Relaxed surfaces of AlGa2InO6 (Pna21)

Miller indices refer to the conventional cell with roughly a = 5.1 Å, b = 8.8 Å, c = 9.4 Å. A slab's termination, or an adsorbate's site, needn't be the most stable one. Unless it was free, the lattice is the bulk crystal's, which may come from another functional.

A (011) slab (8 Al, 16 Ga, 8 In and 48 O atoms), relaxed in r2SCAN with the first 32 atoms held:
80
Lattice="5.1977 0 0 0 12.9292 0 0 0 26.8364" pbc="T T F"
O 1.122 3.084 11.133
O 1.477 9.548 11.133
O 0.155 0.225 11.511
In 4.481 2.136 11.53
O 2.444 6.69 11.511
In 3.316 8.6 11.53
Ga 0.754 6.401 12.107
Ga 1.845 12.865 12.107
O 3.44 3.987 12.18
O 4.356 10.452 12.18
O 2.701 1.46 12.739
O 5.096 7.925 12.739
Al 1.767 3.227 12.853
Al 0.832 9.692 12.853
O 0.842 4.942 13.233
O 1.757 11.406 13.233
O 0.094 2.574 13.604
O 2.504 9.039 13.604
Al 4.366 4.198 13.923
Al 3.431 10.662 13.923
O 3.721 5.895 14.234
O 4.076 12.36 14.234
O 2.693 3.387 14.5
O 5.103 9.851 14.5
Ga 3.37 1.15 14.551
Ga 4.427 7.615 14.551
In 1.882 5.408 15.139
In 0.717 11.873 15.139
O 1.679 0.794 15.254
O 0.92 7.259 15.254
O 0.102 4.139 15.693
O 2.497 10.603 15.693
O 3.456 3.067 7.141
O 4.341 9.531 7.141
O 4.287 6.32 7.622
O 3.509 12.785 7.622
Al 3.987 4.534 7.894
Al 3.809 10.999 7.894
Ga 4.107 1.609 8.02
Ga 3.69 8.073 8.02
O 0.431 4.166 8.427
O 2.167 10.631 8.427
O 0.724 1.47 8.531
O 1.875 7.935 8.531
In 0.959 6.146 8.809
In 1.639 12.61 8.809
Ga 1.663 3.01 9.342
O 2.762 4.776 9.251
Ga 0.935 9.475 9.342
O 5.035 11.241 9.251
O 3.307 2.051 9.679
O 4.489 8.515 9.679
O 5.094 5.905 10.595
O 2.702 12.37 10.595
Ga 3.427 5.273 10.905
Ga 4.37 11.738 10.905
Ga 0.839 2.33 15.834
Ga 1.76 8.794 15.834
O 4.365 1.544 16.027
O 3.432 8.009 16.027
O 2.653 5.355 17.122
O 5.144 11.819 17.122
Ga 4.317 4.629 17.279
Ga 3.48 11.093 17.279
O 1.76 2.426 17.454
O 0.838 8.891 17.454
In 3.57 1.363 17.925
In 4.226 7.827 17.925
O 5.192 6.025 18.119
O 2.605 12.489 18.119
O 4.409 3.216 18.405
O 3.388 9.681 18.405
Ga 1.721 5.699 18.792
Ga 0.878 12.163 18.792
Al 0.823 2.719 18.934
Al 1.776 9.184 18.934
O 0.238 0.958 19.205
O 2.36 7.423 19.205
O 1.565 4.119 19.659
O 1.034 10.584 19.659

A (120) slab (16 Al, 32 Ga, 16 In and 96 O atoms), relaxed in r2SCAN with the first 70 atoms held:
160
Lattice="9.5777 0 0 0 13.546 0 0 0 28.477" pbc="T T F"
O 8.248 8.245 11.539
Al 4.833 8.405 11.485
O 6.156 13.086 11.473
O 3.784 4.11 11.565
O 8.573 11.156 11.793
In 4.753 11.586 11.91
O 1.032 2.122 12.048
Ga 1.981 6.614 12.046
O 3.818 6.776 11.991
Ga 7.512 6.625 12.06
O 6.156 2.316 12.204
Ga 1.981 9.707 12.398
Ga 7.512 9.723 12.406
O 6.065 5.385 12.501
O 8.607 0.705 12.578
O 1.276 5.001 12.643
O 3.818 9.681 12.566
Ga 2.723 0.664 12.738
Ga 6.77 0.679 12.746
O 1.367 8.07 12.941
Ga 2.723 3.761 13.084
Ga 6.77 3.772 13.098
O 5.821 8.265 13.097
O 8.607 3.611 13.154
In 9.542 12.347 13.235
O 3.784 12.777 13.352
O 3.459 2.142 13.605
O 8.573 6.276 13.58
Al 0.044 1.982 13.66
O 1.367 10.846 13.671
O 5.821 11.034 13.835
O 1.276 0.45 14.037
In 4.753 6.468 13.982
O 8.248 9.498 14.092
Al 0.044 4.903 14.217
Al 4.833 9.473 14.26
O 6.065 0.379 14.44
O 3.459 4.877 14.385
In 9.542 7.907 14.495
O 1.032 3.341 14.642
O 6.156 3.529 14.806
Al 4.833 12.393 14.817
O 3.784 8.099 14.897
O 8.248 12.233 14.872
O 8.573 1.599 15.125
In 4.753 2.029 15.242
O 3.818 10.764 15.323
O 1.032 6.111 15.38
Ga 1.981 10.603 15.379
Ga 7.512 10.614 15.393
O 6.156 6.305 15.536
Ga 1.981 0.15 15.731
Ga 7.512 0.165 15.739
O 6.065 9.374 15.834
O 3.818 0.124 15.899
O 8.607 4.694 15.911
O 1.276 8.99 15.976
Ga 2.723 4.653 16.071
Ga 6.77 4.668 16.079
O 1.367 12.059 16.273
Ga 2.723 7.75 16.417
Ga 6.77 7.761 16.431
O 5.821 12.253 16.429
O 8.607 7.6 16.486
In 9.542 2.789 16.567
O 3.784 3.219 16.684
O 3.459 6.131 16.938
O 8.573 10.265 16.912
O 1.367 1.289 17.004
Al 0.044 5.971 16.992
O 4.44 0.243 7.124
O 5.47 3.306 7.186
Al 4.887 1.77 7.729
O 3.376 10.247 7.656
In 4.475 11.898 7.728
O 6.298 6.069 7.971
O 6.25 9.087 7.988
O 8.272 4.005 8.123
Al 5.139 4.72 8.13
O 0.035 6.723 8.321
O 3.611 5.815 8.417
Ga 8.027 5.719 8.633
In 4.976 7.688 8.602
O 6.323 11.892 8.727
O 3.638 2.512 8.779
Ga 1.742 5.899 8.868
O 6.152 1.423 9.112
Ga 1.915 2.568 9.128
Ga 7.292 2.946 9.137
O 1.358 11.773 9.107
O 8.647 10.112 9.308
Ga 6.807 10.165 9.277
O 1.155 1.028 9.419
Ga 2.722 10.292 9.38
O 1.31 4.2 9.493
O 5.676 4.191 9.829
Ga 6.861 13.283 9.764
In 9.531 8.297 9.895
O 3.804 8.79 9.997
Ga 2.299 13.107 10.016
O 8.642 13.113 9.969
O 3.736 11.808 10.065
Al 9.505 11.455 10.191
O 1.54 6.961 10.338
O 8.49 2.34 10.395
O 8.263 5.59 10.61
O 5.755 7.028 10.574
In 4.663 2.397 10.724
O 1.313 9.879 10.699
Al 9.55 0.896 10.896
O 3.42 0.797 11.013
Al 4.923 5.469 11.076
O 6.081 9.941 11.078
In 9.533 3.989 11.176
O 1.15 13.014 11.533
O 5.939 1.361 16.944
In 4.744 10.386 17.301
O 1.292 4.434 17.399
Al 0.135 8.906 17.401
O 8.209 0.032 17.464
Al 4.761 13.48 17.581
O 6.102 4.496 17.778
In 9.451 11.978 17.753
O 0.966 7.347 17.903
O 3.474 8.785 17.867
O 6.328 7.414 18.139
O 3.701 12.035 18.082
Al 4.716 2.92 18.286
O 8.524 2.567 18.412
O 3.853 1.262 18.508
Ga 7.088 1.268 18.461
O 8.593 5.585 18.48
In 4.742 6.078 18.582
O 0.888 10.184 18.648
Ga 2.072 1.092 18.713
O 6.099 10.175 18.984
Ga 7.511 4.084 19.097
O 5.943 13.347 19.059
Ga 2.018 4.211 19.2
O 3.859 4.263 19.169
Ga 2.503 11.43 19.34
Ga 6.703 11.807 19.349
O 6.147 2.602 19.37
O 1.363 12.952 19.365
Ga 6.53 8.476 19.609
O 8.427 11.863 19.698
O 1.534 2.483 19.75
Ga 3.238 8.656 19.844
In 0.187 6.687 19.875
O 8.4 8.56 20.06
O 4.824 7.652 20.156
Al 0.35 9.655 20.347
O 3.483 10.37 20.354
O 1.461 5.288 20.489
O 1.509 8.307 20.506
In 9.264 2.477 20.749
Al 0.098 12.605 20.748
O 8.165 4.128 20.821
O 0.681 11.069 21.291
O 9.229 0.586 21.353

A (001) slab (8 Al, 16 Ga, 8 In and 48 O atoms), relaxed in r2SCAN with the first 40 atoms held:
80
Lattice="5.1977 0 0 0 8.6851 0 0 0 32.7527" pbc="T T F"
Ga 3.37 1.311 11.959
Ga 0.771 3.031 11.959
O 1.679 1.593 12.695
O 4.278 2.749 12.695
O 1.477 4.421 13.02
O 4.076 8.606 13.02
O 4.356 5.803 13.053
O 1.757 7.225 13.053
In 0.717 0.265 13.988
In 3.316 4.078 13.988
Al 0.832 5.791 14.068
Al 3.431 7.236 14.068
O 2.504 5.909 15.056
O 5.103 7.119 15.056
O 5.096 4.52 15.301
O 2.497 8.507 15.301
O 5.043 1.562 15.391
O 2.444 2.781 15.391
Ga 3.352 1.315 16.005
Ga 0.754 3.028 16.005
Ga 4.427 5.654 16.748
Ga 1.828 7.374 16.748
O 0.92 5.936 17.484
O 3.518 7.092 17.484
O 1.122 0.079 17.808
O 3.44 1.461 17.842
O 0.842 2.882 17.842
O 3.721 4.264 17.808
In 1.882 4.607 18.777
In 4.481 8.421 18.777
Al 1.767 1.449 18.857
Al 4.366 2.894 18.857
O 0.094 1.567 19.845
O 2.693 2.776 19.845
O 2.701 0.178 20.089
O 0.102 4.165 20.089
O 2.754 5.904 20.18
O 0.155 7.123 20.18
Ga 4.444 5.657 20.794
Ga 1.845 7.37 20.794
O 1.227 5.804 7.573
O 3.826 7.223 7.573
Ga 4.643 5.613 7.678
Ga 2.044 7.415 7.678
O 1.165 0.121 8.221
O 3.764 4.221 8.221
O 3.534 1.466 8.342
O 0.935 2.877 8.342
Al 1.903 1.557 9.203
Al 4.502 2.785 9.203
In 1.924 4.436 9.278
In 4.522 8.592 9.278
O 0.205 1.561 10.352
O 2.803 2.782 10.352
O 2.816 5.994 10.411
O 0.217 7.034 10.411
O 2.714 0.142 10.519
O 0.115 4.2 10.519
Ga 4.441 5.664 11.227
Ga 1.842 7.364 11.227
Ga 3.23 1.375 21.564
Ga 0.632 2.967 21.564
O 1.518 1.502 22.26
O 4.117 2.84 22.26
O 4.374 5.835 22.592
O 1.775 7.193 22.592
O 3.927 0.205 22.863
O 1.328 4.138 22.863
In 0.759 0.096 23.67
In 3.358 4.247 23.67
Al 0.7 5.802 23.841
Al 3.299 7.226 23.841
O 2.365 5.839 24.548
O 4.964 7.189 24.548
Ga 3.463 1.209 24.76
Ga 0.864 3.134 24.76
O 5.049 4.565 24.934
O 2.45 8.463 24.934
O 0.01 1.562 25.035
O 2.609 2.781 25.035

A (013) slab (16 Al, 32 Ga, 16 In and 96 O atoms), relaxed in r2SCAN with the first 70 atoms held:
160
Lattice="5.1977 0 0 0 27.7599 0 0 0 25.8175" pbc="T T F"
Ga 4.427 1.062 10.586
Ga 3.37 14.942 10.586
O 1.757 11.963 10.657
O 0.842 25.843 10.657
O 5.043 5.841 10.897
O 2.754 19.721 10.897
Al 0.832 10.268 11.115
O 4.076 13.272 11.102
Al 1.767 24.148 11.115
O 3.721 27.152 11.102
Ga 1.828 2.677 11.179
Ga 0.771 16.557 11.179
O 2.444 6.986 11.318
O 0.155 20.866 11.318
O 0.92 1.073 11.374
Ga 3.352 5.398 11.388
O 1.679 14.953 11.374
Ga 4.444 19.278 11.388
Al 3.431 11.624 11.614
Al 4.366 25.504 11.614
O 3.518 2.158 11.773
O 5.096 8.65 11.833
O 4.278 16.038 11.773
O 2.701 22.529 11.833
Ga 0.754 7.006 11.979
Ga 1.845 20.886 11.979
O 2.504 10.037 12.083
In 0.717 13.26 12.129
O 0.094 23.917 12.083
In 1.882 27.14 12.129
O 5.103 11.173 12.5
O 2.693 25.052 12.5
O 1.122 3.616 12.654
O 1.477 17.495 12.654
O 3.44 4.901 13.163
O 2.497 12.392 13.209
O 4.356 18.781 13.163
O 0.102 26.272 13.209
In 4.481 2.959 13.445
In 3.316 16.839 13.445
Ga 4.427 9.214 13.582
Ga 3.37 23.094 13.582
O 0.842 6.235 13.653
O 1.757 20.115 13.653
O 2.754 0.113 13.894
O 5.043 13.993 13.894
Al 1.767 4.54 14.112
O 3.721 7.544 14.098
Al 0.832 18.42 14.112
O 4.076 21.424 14.098
Ga 1.828 10.829 14.176
Ga 0.771 24.709 14.176
O 0.155 1.258 14.314
O 2.444 15.138 14.314
O 0.92 9.225 14.37
Ga 3.352 13.55 14.385
O 1.679 23.105 14.37
Ga 4.444 27.43 14.385
Al 4.366 5.896 14.61
Al 3.431 19.776 14.61
O 2.701 2.921 14.83
O 3.518 10.31 14.769
O 5.096 16.801 14.83
O 4.278 24.19 14.769
Ga 1.845 1.278 14.976
Ga 0.754 15.158 14.976
O 0.094 4.309 15.08
In 1.882 7.532 15.126
O 2.504 18.189 15.08
In 0.717 21.412 15.126
O 4.367 2.099 7.123
O 3.43 15.979 7.123
O 0.084 9.733 7.211
O 2.515 23.613 7.211
In 3.531 0.248 7.665
O 1.617 3.637 7.682
O 3.155 12.102 7.677
In 4.266 14.128 7.665
O 0.982 17.517 7.682
O 4.641 25.982 7.677
O 4.028 4.933 7.933
O 3.768 18.813 7.933
O 0.424 12.621 7.982
O 2.175 26.501 7.982
Ga 3.179 6.462 8.081
O 1.424 6.764 8.063
Ga 4.618 20.342 8.081
O 1.175 20.644 8.063
Al 0.692 2.158 8.224
Ga 4.569 11.061 8.181
Al 1.906 16.038 8.224
Ga 3.227 24.941 8.181
Al 3.305 3.231 8.302
Ga 0.62 8.448 8.326
Al 4.492 17.111 8.302
Ga 1.979 22.327 8.326
O 4.125 7.771 8.832
O 3.671 21.651 8.832
O 0.022 0.487 8.93
O 2.406 1.661 8.889
Ga 1.947 12.611 8.946
O 2.577 14.367 8.93
O 0.193 15.541 8.889
Ga 0.652 26.49 8.946
In 0.641 4.934 9.106
In 1.958 18.814 9.106
O 4.888 2.977 9.498
O 2.909 16.857 9.498
O 1.492 9.285 9.705
O 1.106 23.165 9.705
O 4.374 10.64 10.061
O 3.423 24.52 10.061
O 2.435 4.246 10.181
O 0.164 18.126 10.181
In 3.332 8.734 10.561
In 4.464 22.614 10.561
O 2.759 5.434 15.486
O 5.037 19.314 15.486
O 1.145 11.739 15.645
O 1.454 25.619 15.645
O 0.096 6.673 16.122
O 3.469 13.071 16.125
O 2.503 20.553 16.122
O 4.327 26.951 16.125
Ga 3.157 3.658 16.603
In 4.517 11.199 16.557
Ga 4.64 17.537 16.603
In 3.28 25.079 16.557
O 1.565 0.64 16.657
O 1.034 14.52 16.657
O 3.704 1.826 16.886
O 4.092 15.706 16.886
O 2.795 8.196 17.059
O 5.001 22.076 17.059
Al 1.863 12.848 17.281
Al 0.736 26.728 17.281
Al 3.362 0.158 17.442
Al 4.435 14.037 17.442
Ga 4.568 7.752 17.511
O 0.136 9.449 17.491
Ga 3.229 21.632 17.511
O 2.463 23.329 17.491
O 1.605 3.776 17.608
Ga 0.457 5.265 17.635
Ga 1.905 9.684 17.591
O 0.994 17.656 17.608
Ga 2.142 19.145 17.635
Ga 0.694 23.564 17.591
In 0.308 2.134 17.825
O 2.733 11.211 17.813
In 2.291 16.014 17.825
O 5.064 25.09 17.813
O 4.314 4.088 17.944
O 3.482 17.968 17.944
O 0.198 12.615 17.967
O 2.401 26.495 17.967
O 4.939 0.15 18.406
O 2.858 14.03 18.406
O 0.187 6.708 18.72
O 2.412 20.588 18.72
